Relaxed structures from a DFT study of Al on Ni's site paired with one Ni vacancy in Ni2Al3 (P-3m1)

They can include metastable forms and reference structures, such as a clean host or a free molecule. Learned potentials proposed many of the starting structures, and made any amorphous part.

A periodic cell (Al82Ni52), relaxed in r2SCAN:
134
Lattice="-6.009 -10.4079 0 -12.018 0 0 0 0 -14.5993" pbc="T T T"
Al -8.014 -6.939 -14.597
Al -6.01 -3.468 -14.597
Al -4.004 -0.001 -14.598
Ni -14.023 -8.094 -13.89
Ni -10.015 -8.094 -13.893
Ni -6.01 -8.09 -13.889
Ni -12.02 -4.631 -13.894
Ni -8.011 -4.626 -13.885
Ni -4.011 -4.628 -13.889
Ni -10.012 -1.153 -13.894
Ni -6.01 -1.157 -13.893
Ni -2.004 -1.156 -13.894
Al -12.02 -9.251 -12.896
Al -8.01 -9.255 -12.893
Al -16.022 -9.238 -12.899
Al -14.032 -5.791 -12.899
Al -10.015 -5.775 -12.897
Al -6.002 -5.787 -12.901
Al -12.011 -2.317 -12.897
Al -8.019 -2.317 -12.897
Al -4.002 -2.313 -12.893
Al -10.013 -8.103 -11.46
Al -12.058 -4.653 -11.454
Al -6.002 -1.154 -11.46
Al -2.002 -1.157 -11.454
Al -10.012 -1.109 -11.454
Al -14.011 -8.101 -11.449
Al -6.014 -8.097 -11.45
Al -7.971 -4.65 -11.445
Al -4.007 -4.62 -11.45
Ni -10.017 -5.803 -10.465
Ni -12.029 -2.307 -10.468
Ni -7.996 -2.301 -10.465
Ni -12.012 -9.255 -10.449
Ni -8.007 -9.258 -10.448
Ni -16.022 -9.249 -10.449
Ni -14.022 -5.785 -10.449
Ni -6.006 -5.784 -10.444
Ni -3.998 -2.314 -10.448
Al -10.014 -3.47 -10.076
Al -3.993 -0.008 -9.751
Al -14.028 -10.405 -9.748
Al -12.024 -6.934 -9.748
Al -8.002 -6.931 -9.745
Al -4.007 -6.939 -9.739
Al -14.013 -3.483 -9.75
Al -6.011 -3.482 -9.745
Al -12.002 -0.001 -9.75
Ni -14.02 -8.096 -9.024
Ni -10.011 -8.125 -9.039
Ni -6.007 -8.098 -9.026
Ni -11.925 -4.576 -8.971
Ni -8.11 -4.57 -8.954
Ni -4.003 -4.627 -9.026
Ni -10.012 -1.262 -8.971
Ni -2.001 -1.158 -9.014
Ni -5.982 -1.145 -9.039
Al -16.019 -9.225 -8.041
Al -12.025 -9.248 -8.03
Al -8.002 -9.236 -8.03
Al -10.001 -5.981 -8.047
Al -14.042 -5.8 -8.041
Al -6.002 -5.787 -8.029
Al -4.015 -2.33 -8.03
Al -12.129 -2.249 -8.033
Al -7.833 -2.226 -8.047
Al -9.948 -3.508 -7.405
Al -10.014 -8.159 -6.559
Al -14.024 -8.094 -6.578
Al -6.008 -8.105 -6.577
Al -12.114 -4.712 -6.551
Al -3.997 -4.622 -6.577
Al -5.953 -1.126 -6.559
Al -2.089 -1.107 -6.564
Al -9.989 -1.03 -6.551
Al -7.889 -4.697 -6.441
Ni -16.046 -9.26 -5.574
Ni -12.015 -9.254 -5.575
Ni -7.999 -9.269 -5.576
Ni -14.025 -5.759 -5.574
Ni -5.973 -5.803 -5.578
Ni -10.041 -5.708 -5.624
Ni -8.09 -2.328 -5.624
Ni -3.985 -2.316 -5.576
Al -14.006 -10.395 -4.866
Al -12.021 -6.958 -4.866
Al -16.009 -6.948 -4.865
Al -8.022 -6.905 -4.895
Al -6.043 -3.478 -4.895
Al -10.029 -10.4 -4.822
Al -13.992 -3.444 -4.806
Al -12.025 -0.038 -4.806
Al -9.996 -3.481 -4.668
Ni -14.023 -8.094 -4.161
Ni -9.998 -8.073 -4.152
Ni -6.026 -8.073 -4.157
Ni -4.034 -4.622 -4.157
Ni -6.02 -1.182 -4.152
Ni -12.012 -4.655 -4.135
Ni -9.986 -1.148 -4.135
Ni -2.029 -1.142 -4.144
Al -16.022 -9.239 -3.15
Al -12.025 -9.248 -3.155
Al -8.01 -9.239 -3.153
Al -14.031 -5.791 -3.15
Al -5.962 -5.809 -3.155
Al -12.032 -2.305 -3.232
Al -4.016 -2.321 -3.153
Al -10.071 -5.837 -3.15
Al -7.993 -2.237 -3.15
Al -14.022 -8.095 -1.712
Al -10.017 -8.115 -1.704
Al -6.01 -8.108 -1.71
Al -12.034 -4.602 -1.712
Al -8.027 -4.618 -1.715
Al -3.995 -4.619 -1.71
Al -10.044 -1.155 -1.712
Al -1.993 -1.162 -1.717
Al -5.993 -1.145 -1.704
Ni -12.019 -9.251 -0.719
Ni -8.011 -9.251 -0.715
Ni -16.026 -9.248 -0.713
Ni -14.025 -5.783 -0.713
Ni -10.008 -5.777 -0.728
Ni -6.025 -5.773 -0.734
Ni -12.02 -2.312 -0.722
Ni -8.014 -2.322 -0.728
Ni -4.007 -2.314 -0.715
Al -12.017 -6.937 -0.011
Al -4.013 -6.935 -0.021
Al -10.02 -3.467 0
Al -2.003 -3.468 -0.004
Al -8.013 -0.003 -0.011
Al -0.001 -0.002 -0.004

A periodic cell (Al82Ni52), relaxed in r2SCAN:
134
Lattice="-6.009 -10.4079 0 -12.018 0 0 0 0 -14.5993" pbc="T T T"
Ni -14.023 -8.097 -13.879
Ni -10.011 -8.099 -13.894
Ni -6.008 -8.097 -13.886
Ni -12.019 -4.625 -13.918
Ni -8.005 -4.628 -13.881
Ni -4.004 -4.628 -13.882
Ni -10.015 -1.16 -13.882
Ni -6.004 -1.156 -13.904
Ni -1.999 -1.156 -13.885
Al -16.03 -9.258 -12.896
Al -12.014 -9.246 -12.9
Al -8.007 -9.245 -12.896
Al -14.034 -5.794 -12.893
Al -9.983 -5.791 -12.895
Al -6.014 -5.787 -12.892
Al -12.017 -2.295 -12.889
Al -8.004 -2.324 -12.896
Al -4.002 -2.313 -12.896
Al -12.018 -4.629 -11.566
Al -14.036 -8.118 -11.451
Al -10.005 -8.122 -11.452
Al -6.002 -8.103 -11.451
Al -4.017 -4.625 -11.451
Al -5.986 -1.139 -11.471
Al -7.973 -4.636 -11.4
Al -10.002 -1.145 -11.446
Al -2.017 -1.131 -11.448
Ni -12.014 -9.289 -10.454
Ni -5.98 -5.793 -10.453
Ni -4.038 -2.288 -10.452
Ni -7.948 -2.248 -10.487
Ni -16.026 -9.257 -10.444
Ni -8.012 -9.243 -10.447
Ni -13.975 -5.755 -10.412
Ni -10.079 -5.78 -10.443
Ni -12.003 -2.382 -10.405
Al -12.023 -7.04 -9.858
Al -9.799 -3.47 -9.866
Al -6.005 -10.402 -9.764
Al -8 -6.889 -9.817
Al -6.047 -3.499 -9.77
Al -2.086 -3.419 -9.843
Al -14.029 -10.388 -9.72
Al -10.014 -10.389 -9.705
Al -16.013 -6.946 -9.749
Ni -14.018 -8.083 -9.023
Ni -6.021 -8.075 -9.029
Ni -9.991 -8.046 -8.996
Al -11.918 -4.579 -9.036
Ni -4.023 -4.623 -9.021
Ni -10.014 -1.211 -9.007
Ni -6.015 -1.178 -9.025
Ni -2.01 -1.146 -9.019
Al -12.026 -9.259 -8.027
Al -16.035 -9.239 -8.028
Al -7.992 -9.243 -8.027
Al -14.116 -5.825 -7.988
Al -9.832 -5.829 -7.998
Al -5.976 -5.816 -8.03
Al -4.016 -2.314 -8.024
Al -7.981 -2.239 -8.045
Al -12.079 -2.107 -7.982
Ni -10.075 -3.435 -7.338
Al -10.025 -8.172 -6.566
Al -14.015 -8.118 -6.567
Al -6.014 -8.104 -6.572
Al -4.024 -4.609 -6.565
Al -6.004 -1.145 -6.569
Al -2.054 -1.13 -6.557
Al -12.05 -4.645 -6.46
Al -7.985 -4.606 -6.531
Al -9.996 -1.079 -6.543
Ni -16.026 -9.244 -5.576
Ni -12.014 -9.234 -5.573
Ni -8.025 -9.226 -5.572
Ni -13.997 -5.793 -5.574
Ni -6.054 -5.78 -5.596
Ni -11.976 -2.342 -5.583
Ni -8.057 -2.346 -5.601
Ni -4.017 -2.312 -5.572
Al -4.015 -6.93 -4.881
Al -2.017 -3.458 -4.858
Al -8.011 -0.005 -4.856
Al -0.008 -0.002 -4.873
Al -11.981 -6.929 -4.789
Al -8.069 -6.912 -4.826
Al -10.016 -3.546 -4.787
Al -6.009 -3.459 -4.85
Al -4.011 -0.014 -4.846
Ni -14.028 -8.095 -4.154
Ni -6.017 -8.089 -4.16
Ni -4.011 -4.628 -4.158
Ni -6.019 -1.159 -4.157
Ni -1.998 -1.157 -4.153
Ni -10.018 -8.123 -4.149
Ni -12.061 -4.623 -4.1
Ni -7.978 -4.618 -4.116
Ni -10.018 -1.158 -4.139
Al -12.03 -9.26 -3.15
Al -8.005 -9.255 -3.152
Al -16.029 -9.246 -3.154
Al -10.011 -5.787 -3.221
Al -6 -5.787 -3.152
Al -8.013 -2.313 -3.151
Al -4.006 -2.318 -3.152
Al -14.048 -5.789 -3.143
Al -12.022 -2.308 -3.147
Al -14.023 -8.097 -1.709
Al -10.016 -8.081 -1.72
Al -6.009 -8.093 -1.713
Al -12.006 -4.638 -1.713
Al -8.021 -4.635 -1.705
Al -4.011 -4.627 -1.706
Al -10.014 -1.159 -1.707
Al -6.012 -1.162 -1.715
Al -2.001 -1.16 -1.709
Ni -16.024 -9.253 -0.71
Ni -12.018 -9.252 -0.718
Ni -8.011 -9.252 -0.717
Ni -14.025 -5.787 -0.708
Ni -10.014 -5.787 -0.718
Ni -6.005 -5.786 -0.707
Ni -12.015 -2.313 -0.711
Ni -8.012 -2.312 -0.71
Ni -4.004 -2.314 -0.72
Al -16.025 -6.942 -0.007
Al -12.015 -6.941 -0.003
Al -8.011 -6.939 -0.011
Al -10.01 -3.475 0.001
Al -6.008 -3.472 -0.001
Al -2.003 -3.47 -0.004
Al -12.017 -0.001 -0.01
Al -8.012 -0.001 -0.001
Al -4.003 0 -0.007

A periodic cell (Al82Ni52), relaxed in r2SCAN:
134
Lattice="-6.009 -10.4079 0 -12.018 0 0 0 0 -14.5993" pbc="T T T"
Al -10.015 -3.468 -14.584
Al -6.009 -3.467 -14.594
Al -2.004 -3.467 -14.594
Al -4.007 -0.001 -14.592
Ni -14.021 -8.091 -13.892
Ni -10.015 -8.093 -13.894
Ni -6.01 -8.091 -13.892
Ni -12.018 -4.626 -13.884
Ni -8.013 -4.626 -13.884
Ni -4.007 -4.628 -13.89
Ni -10.015 -1.155 -13.892
Ni -6.011 -1.157 -13.893
Ni -2.002 -1.157 -13.893
Al -12.021 -9.25 -12.895
Al -8.01 -9.25 -12.895
Al -16.024 -9.241 -12.897
Al -14.024 -5.785 -12.898
Al -10.015 -5.777 -12.896
Al -6.007 -5.785 -12.898
Al -12.015 -2.316 -12.895
Al -8.016 -2.316 -12.895
Al -4.006 -2.312 -12.893
Al -14.015 -8.095 -11.45
Al -10.015 -8.097 -11.458
Al -6.016 -8.095 -11.45
Al -6.008 -1.155 -11.457
Al -2.005 -1.155 -11.457
Al -12.041 -4.64 -11.439
Al -7.99 -4.64 -11.439
Al -4.007 -4.62 -11.45
Al -10.015 -1.128 -11.45
Ni -16.024 -9.246 -10.455
Ni -10.015 -5.798 -10.46
Ni -12.029 -2.303 -10.462
Ni -8.002 -2.303 -10.462
Ni -12.017 -9.252 -10.449
Ni -8.014 -9.252 -10.449
Ni -14.023 -5.782 -10.447
Ni -6.008 -5.782 -10.447
Ni -4.007 -2.312 -10.449
Al -10.015 -3.469 -9.947
Al -4.006 -0.003 -9.754
Al -18.02 -10.403 -9.746
Al -14.029 -10.403 -9.746
Al -12.024 -6.931 -9.741
Al -8.007 -6.931 -9.741
Al -4.006 -6.935 -9.742
Al -14.016 -3.479 -9.741
Al -6.015 -3.479 -9.741
Ni -14.02 -8.091 -9.025
Ni -10.016 -8.116 -9.033
Ni -6.011 -8.091 -9.025
Ni -11.945 -4.587 -8.958
Ni -8.086 -4.587 -8.958
Ni -4.007 -4.624 -9.026
Ni -10.016 -1.226 -8.984
Ni -5.996 -1.151 -9.032
Ni -2.017 -1.151 -9.032
Al -12.025 -9.251 -8.028
Al -8.006 -9.251 -8.028
Al -16.024 -9.211 -8.048
Al -10.016 -5.937 -8.043
Al -14.028 -5.786 -8.032
Al -6.003 -5.786 -8.032
Al -4.006 -2.317 -8.024
Al -12.141 -2.249 -8.046
Al -7.89 -2.248 -8.046
Al -10.015 -3.488 -7.209
Al -10.015 -8.151 -6.567
Al -14.022 -8.102 -6.581
Al -6.009 -8.102 -6.581
Al -4.007 -4.621 -6.582
Al -5.981 -1.138 -6.564
Al -2.032 -1.138 -6.564
Al -10.016 -0.986 -6.562
Al -12.141 -4.698 -6.448
Al -7.89 -4.698 -6.447
Ni -12.017 -9.259 -5.576
Ni -8.014 -9.259 -5.576
Ni -16.025 -9.233 -5.57
Ni -14.057 -5.799 -5.571
Ni -5.974 -5.799 -5.571
Ni -10.015 -5.747 -5.62
Ni -11.93 -2.337 -5.621
Ni -8.101 -2.337 -5.621
Ni -4.007 -2.313 -5.577
Al -14.02 -10.404 -4.856
Al -6.011 -10.404 -4.856
Al -16.025 -6.951 -4.853
Al -12.022 -6.916 -4.899
Al -8.009 -6.916 -4.899
Al -13.984 -3.482 -4.887
Al -6.047 -3.481 -4.887
Al -4.006 -0.001 -4.836
Al -10.016 -3.577 -4.568
Ni -14.008 -8.079 -4.158
Ni -10.015 -8.06 -4.154
Ni -6.023 -8.079 -4.158
Ni -4.007 -4.619 -4.154
Ni -6.02 -1.182 -4.153
Ni -1.993 -1.182 -4.153
Ni -10.015 -1.2 -4.14
Al -16.024 -9.255 -3.154
Al -12.024 -9.248 -3.161
Al -8.007 -9.248 -3.161
Al -14.065 -5.806 -3.153
Al -10.015 -5.847 -3.153
Al -5.966 -5.806 -3.152
Al -4.007 -2.324 -3.162
Al -12.038 -2.246 -3.155
Al -7.993 -2.246 -3.155
Al -14.023 -8.108 -1.711
Al -10.015 -8.124 -1.706
Al -6.008 -8.108 -1.711
Al -12.018 -4.613 -1.708
Al -8.013 -4.613 -1.708
Al -4.007 -4.614 -1.706
Al -10.015 -1.145 -1.702
Al -5.992 -1.146 -1.709
Al -2.021 -1.146 -1.709
Ni -16.024 -9.248 -0.712
Ni -12.018 -9.249 -0.718
Ni -8.013 -9.249 -0.718
Ni -14.011 -5.776 -0.728
Ni -10.015 -5.775 -0.737
Ni -6.02 -5.776 -0.728
Ni -12.02 -2.322 -0.726
Ni -8.011 -2.322 -0.726
Ni -4.007 -2.313 -0.718
Al -12.015 -6.937 -0.003
Al -8.016 -6.937 -0.002
Al -4.007 -6.933 -0.02
Al -8.011 -0.002 -0.007
Al -0.002 -0.002 -0.007

A periodic cell (Al82Ni52), relaxed in r2SCAN:
134
Lattice="-6.009 -10.4079 0 -12.018 0 0 0 0 -14.5993" pbc="T T T"
Al -14.028 -3.486 -14.595
Al -12.026 -0.015 -14.597
Al -4.015 -0.015 -14.596
Ni -14.03 -8.111 -13.886
Ni -10.024 -8.114 -13.892
Ni -6.018 -8.109 -13.881
Ni -12.033 -4.642 -13.883
Ni -8.018 -4.639 -13.889
Ni -4.016 -4.639 -13.884
Ni -10.024 -1.173 -13.887
Ni -6.018 -1.171 -13.888
Ni -2.013 -1.17 -13.889
Al -16.037 -9.262 -12.894
Al -12.024 -9.264 -12.888
Al -8.023 -9.261 -12.893
Al -14.03 -5.795 -12.888
Al -10.036 -5.787 -12.892
Al -6.018 -5.797 -12.893
Al -12.026 -2.343 -12.887
Al -8.026 -2.333 -12.887
Al -4.016 -2.326 -12.89
Al -14.031 -8.119 -11.452
Al -10.018 -8.117 -11.452
Al -6.014 -1.167 -11.451
Al -2.027 -1.153 -11.457
Al -6.03 -8.108 -11.447
Al -12.064 -4.658 -11.391
Al -7.996 -4.656 -11.442
Al -4.029 -4.628 -11.449
Al -10.025 -1.138 -11.445
Ni -14.061 -5.808 -10.453
Ni -10.007 -5.827 -10.477
Ni -12.051 -2.291 -10.47
Ni -8.021 -2.326 -10.456
Ni -16.032 -9.267 -10.448
Ni -12.025 -9.26 -10.445
Ni -8.026 -9.255 -10.441
Ni -6.027 -5.79 -10.443
Ni -4.017 -2.318 -10.443
Al -10.084 -3.514 -10.006
Al -4.029 -6.956 -9.763
Al -12.042 -6.906 -9.8
Al -14.002 -3.509 -9.793
Al -10.018 -10.403 -9.735
Al -6.007 -10.403 -9.748
Al -8.015 -6.938 -9.727
Al -6.024 -3.491 -9.742
Al -8.031 -0.008 -9.747
Ni -14.018 -8.09 -9.026
Ni -10.047 -8.079 -9.005
Ni -6.023 -8.1 -9.025
Ni -8.142 -4.578 -8.951
Ni -3.998 -4.632 -9.023
Ni -10.026 -1.296 -8.966
Ni -5.988 -1.15 -9.032
Ni -2.022 -1.181 -9.032
Al -12.146 -2.2 -8.056
Al -7.842 -2.211 -8.051
Al -12.043 -9.261 -8.031
Al -8.008 -9.269 -8.029
Al -16.03 -9.204 -8.044
Al -10.059 -5.883 -8.044
Al -14.111 -5.839 -8.033
Al -5.974 -5.809 -8.039
Al -4.008 -2.333 -8.026
Al -9.969 -3.39 -7.299
Al -10.019 -8.202 -6.564
Al -14.017 -8.122 -6.567
Al -6.024 -8.107 -6.571
Al -12.083 -4.714 -6.553
Al -4.023 -4.631 -6.568
Al -5.965 -1.138 -6.553
Al -2.043 -1.14 -6.559
Al -7.85 -4.681 -6.542
Al -10.011 -0.958 -6.546
Ni -16.029 -9.231 -5.565
Ni -12.014 -9.247 -5.572
Ni -8.021 -9.248 -5.574
Ni -13.99 -5.802 -5.593
Ni -6.02 -5.811 -5.566
Ni -11.912 -2.402 -5.647
Ni -8.127 -2.392 -5.632
Ni -4.003 -2.328 -5.573
Al -16.018 -6.939 -4.862
Al -14.018 -3.472 -4.87
Al -12.028 -0.024 -4.856
Al -8.008 -0.021 -4.851
Al -11.977 -6.944 -4.798
Al -8.055 -6.942 -4.805
Al -6.005 -3.466 -4.849
Al -4.008 -0.029 -4.835
Al -10.019 -3.551 -4.591
Ni -14.024 -8.105 -4.153
Ni -6.008 -8.107 -4.154
Ni -4.002 -4.64 -4.157
Ni -2 -1.176 -4.154
Ni -10.017 -8.143 -4.144
Ni -12.061 -4.641 -4.12
Ni -7.976 -4.644 -4.128
Ni -10.021 -1.171 -4.141
Ni -6.018 -1.171 -4.149
Al -10.02 -5.838 -3.206
Al -12.052 -2.315 -3.155
Al -7.991 -2.312 -3.153
Al -4.006 -2.338 -3.15
Al -16.03 -9.261 -3.147
Al -12.033 -9.272 -3.145
Al -8.002 -9.273 -3.148
Al -14.039 -5.796 -3.146
Al -5.994 -5.801 -3.141
Al -14.028 -8.106 -1.709
Al -10.021 -8.11 -1.71
Al -6.015 -8.11 -1.707
Al -12.011 -4.647 -1.706
Al -8.034 -4.648 -1.71
Al -4.009 -4.64 -1.704
Al -10.025 -1.179 -1.71
Al -6.011 -1.173 -1.704
Al -2.011 -1.172 -1.705
Ni -16.032 -9.267 -0.71
Ni -12.027 -9.268 -0.712
Ni -8.018 -9.267 -0.713
Ni -14.032 -5.8 -0.705
Ni -10.021 -5.804 -0.714
Ni -6.016 -5.798 -0.709
Ni -12.026 -2.325 -0.708
Ni -8.021 -2.329 -0.711
Ni -4.013 -2.328 -0.717
Al -12.026 -6.952 0.001
Al -8.022 -6.953 -0.002
Al -4.014 -6.954 -0.002
Al -10.027 -3.49 0.001
Al -6.018 -3.484 -0.001
Al -8.021 -0.016 0.001

A periodic cell (Al82Ni52), relaxed in r2SCAN:
134
Lattice="-6.009 -10.4079 0 -12.018 0 0 0 0 -14.5993" pbc="T T T"
Al -10.033 -10.398 -14.592
Al -6.032 -10.398 -14.597
Al -8.035 -6.932 -14.598
Al -6.026 -3.454 -14.598
Al -2.023 -3.455 -14.597
Ni -14.042 -8.083 -13.901
Ni -10.036 -8.084 -13.894
Ni -6.031 -8.081 -13.898
Ni -12.039 -4.617 -13.899
Ni -8.035 -4.613 -13.877
Ni -4.03 -4.615 -13.898
Ni -10.033 -1.143 -13.899
Ni -6.03 -1.144 -13.894
Ni -2.025 -1.144 -13.896
Al -16.042 -9.238 -12.901
Al -12.041 -9.239 -12.9
Al -8.032 -9.243 -12.895
Al -14.042 -5.774 -12.901
Al -10.042 -5.775 -12.898
Al -6.026 -5.773 -12.901
Al -12.038 -2.302 -12.899
Al -8.033 -2.294 -12.898
Al -4.024 -2.3 -12.895
Al -14.038 -8.086 -11.46
Al -10.035 -8.089 -11.453
Al -6.029 -8.085 -11.457
Al -12.04 -4.616 -11.456
Al -8.031 -4.615 -11.467
Al -4.025 -4.614 -11.457
Al -10.035 -1.143 -11.456
Al -6.024 -1.143 -11.453
Al -2.018 -1.148 -11.449
Ni -16.043 -9.242 -10.462
Ni -12.034 -9.243 -10.456
Ni -8.028 -9.246 -10.453
Ni -14.039 -5.771 -10.462
Ni -10.037 -5.773 -10.462
Ni -6.028 -5.772 -10.462
Ni -12.034 -2.304 -10.459
Ni -8.031 -2.299 -10.462
Ni -4.019 -2.303 -10.453
Al -14.04 -10.396 -9.754
Al -12.038 -6.928 -9.754
Al -8.03 -6.93 -9.752
Al -4.027 -6.927 -9.77
Al -10.033 -3.459 -9.763
Al -6.026 -3.458 -9.752
Al -10.025 -10.402 -9.736
Al -6.023 -10.398 -9.748
Al -2.019 -3.463 -9.748
Ni -8.032 -4.615 -9.072
Ni -14.041 -8.084 -9.038
Ni -10.036 -8.086 -9.03
Ni -6.027 -8.083 -9.031
Ni -12.037 -4.616 -9.025
Ni -4.026 -4.617 -9.031
Ni -1.998 -1.16 -9.013
Ni -10.033 -1.146 -9.025
Ni -6.027 -1.144 -9.03
Al -16.036 -9.208 -8.053
Al -14.065 -5.794 -8.053
Al -12.047 -9.235 -8.042
Al -8.031 -9.229 -8.04
Al -10.039 -5.793 -8.047
Al -6.005 -5.785 -8.041
Al -11.999 -2.324 -8.028
Al -8.015 -2.287 -8.047
Al -4.035 -2.308 -8.04
Al -8.028 -4.617 -6.735
Al -14.045 -8.082 -6.591
Al -10.052 -8.104 -6.594
Al -6.016 -8.105 -6.593
Al -12.077 -4.713 -6.615
Al -4.001 -4.615 -6.593
Al -9.97 -1.062 -6.615
Al -6.02 -1.12 -6.594
Al -2.051 -1.129 -6.6
Ni -16.062 -9.251 -5.597
Ni -8.01 -9.301 -5.603
Ni -12.039 -9.24 -5.595
Ni -14.041 -5.751 -5.597
Ni -6.096 -5.732 -5.551
Ni -3.962 -2.291 -5.603
Ni -9.995 -5.694 -5.544
Ni -8.079 -2.375 -5.543
Al -10.335 -3.285 -5.113
Al -8.041 -7.037 -5.012
Al -5.939 -3.396 -5.012
Al -14.03 -10.382 -4.896
Al -10.047 -10.39 -4.868
Al -12.046 -6.944 -4.896
Al -4.03 -6.925 -4.909
Al -13.995 -3.438 -4.826
Al -12.033 -0.039 -4.826
Ni -14.049 -8.079 -4.17
Ni -10.038 -8.085 -4.167
Ni -6.032 -8.08 -4.169
Ni -12.05 -4.646 -4.166
Al -8.123 -4.562 -4.239
Ni -4.031 -4.614 -4.169
Ni -10.015 -1.119 -4.166
Ni -6.03 -1.142 -4.167
Ni -2.043 -1.134 -4.168
Al -16.037 -9.223 -3.167
Al -12.048 -9.234 -3.167
Al -8.033 -9.237 -3.168
Al -14.052 -5.786 -3.167
Al -12.046 -2.297 -3.228
Al -4.029 -2.302 -3.168
Al -10.182 -5.861 -3.115
Al -5.931 -5.828 -3.136
Al -8.028 -2.129 -3.115
Al -14.042 -8.083 -1.719
Al -10.029 -8.123 -1.706
Al -6.037 -8.111 -1.715
Al -12.071 -4.577 -1.717
Al -8.041 -4.61 -1.652
Al -4.006 -4.594 -1.715
Al -2.014 -1.151 -1.726
Al -10.084 -1.135 -1.717
Al -5.992 -1.131 -1.706
Ni -16.048 -9.239 -0.722
Ni -12.038 -9.24 -0.724
Ni -8.031 -9.245 -0.721
Ni -14.045 -5.768 -0.722
Ni -10.038 -5.769 -0.723
Ni -6.036 -5.767 -0.731
Ni -12.043 -2.299 -0.727
Ni -8.035 -2.3 -0.723
Ni -4.022 -2.3 -0.721
Al -14.043 -10.396 -0.02
Al -12.04 -6.926 -0.02
Al -4.029 -6.925 -0.019
Al -10.044 -3.453 -0.001

A periodic cell (Al82Ni52), relaxed in r2SCAN:
134
Lattice="-6.009 -10.4079 0 -12.018 0 0 0 0 -14.5993" pbc="T T T"
Ni -6.003 -8.077 -13.882
Ni -7.989 -4.585 -13.874
Ni -4.018 -4.592 -13.889
Ni -6.012 -1.153 -13.87
Ni -10.002 -1.144 -13.869
Ni -1.994 -1.139 -13.882
Ni -13.952 -8.035 -13.837
Ni -10.069 -8.036 -13.84
Ni -12.01 -4.694 -13.808
Al -12.009 -9.354 -12.91
Al -16.051 -9.234 -12.905
Al -7.974 -9.249 -12.897
Al -5.991 -5.774 -12.889
Al -14.15 -5.678 -12.902
Al -9.886 -5.689 -12.907
Al -12.024 -2.294 -12.887
Al -8.009 -2.288 -12.895
Al -3.989 -2.29 -12.883
Al -12.024 -6.89 -12.094
Al -14.153 -8.168 -11.408
Al -9.875 -8.151 -11.411
Al -6 -8.068 -11.432
Al -7.964 -4.627 -11.421
Al -4.044 -4.579 -11.417
Al -10.044 -1.103 -11.439
Al -5.972 -1.131 -11.412
Al -2.004 -1.135 -11.432
Al -11.996 -4.463 -11.291
Ni -12.026 -9.134 -10.476
Ni -13.971 -5.813 -10.483
Ni -10.03 -5.785 -10.473
Ni -16.019 -9.262 -10.426
Ni -7.991 -9.241 -10.426
Ni -6.007 -5.729 -10.432
Ni -11.987 -2.257 -10.426
Ni -4.03 -2.292 -10.432
Al -13.99 -3.471 -9.754
Al -10.004 -10.375 -9.704
Al -6.015 -10.369 -9.705
Al -7.989 -6.928 -9.718
Al -4.011 -6.915 -9.729
Al -9.985 -3.444 -9.714
Al -6.042 -3.422 -9.657
Al -7.999 -0.017 -9.668
Al -12.005 -6.781 -9.428
Ni -14.004 -8.053 -8.996
Ni -10.016 -8.055 -8.996
Ni -5.997 -8.075 -9.015
Ni -8.024 -4.622 -9.01
Ni -3.976 -4.596 -9.01
Ni -1.988 -1.16 -9.013
Ni -10.037 -1.142 -9.012
Ni -5.981 -1.114 -9.008
Al -8.012 -2.286 -8.101
Al -16.018 -9.223 -8.005
Al -12.008 -9.242 -8.014
Al -8.005 -9.231 -8.006
Al -14.11 -5.781 -8.001
Al -9.908 -5.793 -7.991
Al -5.996 -5.774 -8.011
Al -3.985 -2.285 -8.012
Al -12.021 -2.237 -8.003
Al -14.01 -8.09 -6.561
Al -10.009 -8.094 -6.556
Al -6.003 -8.076 -6.567
Al -12.01 -4.634 -6.577
Al -7.978 -4.572 -6.568
Al -4.023 -4.589 -6.561
Al -9.981 -1.137 -6.574
Al -6.017 -1.146 -6.576
Al -2.009 -1.127 -6.562
Ni -16.018 -9.234 -5.569
Ni -12.012 -9.232 -5.569
Ni -8.002 -9.234 -5.57
Ni -14.009 -5.757 -5.58
Ni -10.01 -5.756 -5.578
Ni -6.001 -5.76 -5.572
Ni -12.009 -2.313 -5.592
Ni -8.004 -2.292 -5.582
Ni -4.001 -2.293 -5.573
Al -18.019 -10.397 -4.876
Al -14.014 -10.391 -4.859
Al -10.008 -10.389 -4.857
Al -8.006 -6.917 -4.868
Al -3.997 -6.918 -4.865
Al -1.996 -3.451 -4.856
Al -10.004 -3.45 -4.86
Al -6.004 -3.445 -4.851
Al -12.01 -6.921 -4.848
Ni -8.005 -4.609 -4.152
Ni -10.014 -1.139 -4.151
Ni -6 -1.135 -4.151
Ni -14.016 -8.075 -4.146
Ni -10.005 -8.075 -4.145
Ni -6.001 -8.077 -4.147
Ni -12.01 -4.607 -4.143
Ni -3.999 -4.606 -4.148
Ni -1.992 -1.141 -4.146
Al -16.025 -9.237 -3.153
Al -7.996 -9.236 -3.153
Al -14.009 -5.763 -3.152
Al -10.01 -5.763 -3.151
Al -6.003 -5.764 -3.151
Al -12.009 -2.292 -3.156
Al -8.005 -2.293 -3.157
Al -12.011 -9.229 -3.149
Al -4 -2.291 -3.15
Al -14.041 -8.088 -1.707
Al -9.979 -8.09 -1.705
Al -6.004 -8.07 -1.706
Al -12.011 -4.578 -1.697
Al -8.002 -4.603 -1.712
Al -4.001 -4.603 -1.714
Al -10.004 -1.143 -1.706
Al -6.003 -1.14 -1.711
Al -1.999 -1.141 -1.706
Ni -16.019 -9.235 -0.709
Ni -12.012 -9.246 -0.72
Ni -8.002 -9.234 -0.707
Ni -14.028 -5.757 -0.719
Ni -9.992 -5.756 -0.719
Ni -6.004 -5.758 -0.705
Ni -12.009 -2.293 -0.701
Ni -8.005 -2.292 -0.716
Ni -4.002 -2.292 -0.703
Al -12.01 -6.919 -0.218
Al -18.017 -10.393 0
Al -14.022 -10.381 -0.011
Al -10.003 -10.383 0.001
Al -8.004 -6.924 -0.001
Al -3.999 -6.925 -0.008
Al -14.004 -3.45 0
Al -10.019 -3.45 -0.006
Al -6.003 -3.446 -0.02
